Relaxed crystal structures

NdIr2Si2 (I4/mmm), relaxed in r2SCAN:
{"group": "I4/mmm", "cell": {"a": 4.1, "c": 10.149}, "sites": [["Nd", "2a", 0, 0, 0], ["Ir", "4d", 0, 0.5, 0.25], ["Si", "4e", 0, 0, 0.3743]]}

ScIr2Si2 (I4/mmm), relaxed in PBEsol:
{"group": "I4/mmm", "cell": {"a": 3.988, "c": 9.709}, "sites": [["Sc", "2a", 0, 0, 0], ["Ir", "4d", 0, 0.5, 0.25], ["Si", "4e", 0, 0, 0.3811]]}

YIr2Si2 (P4/nmm), relaxed in PBEsol:
{"group": "P4/nmm", "origin": 2, "cell": {"a": 4.088, "c": 9.784}, "sites": [["Y", "2c", 0.25, 0.25, 0.7464], ["Ir", "2a", 0.75, 0.25, 0], ["Ir", "2c", 0.25, 0.25, 0.3713], ["Si", "2b", 0.75, 0.25, 0.5], ["Si", "2c", 0.25, 0.25, 0.1311]]}
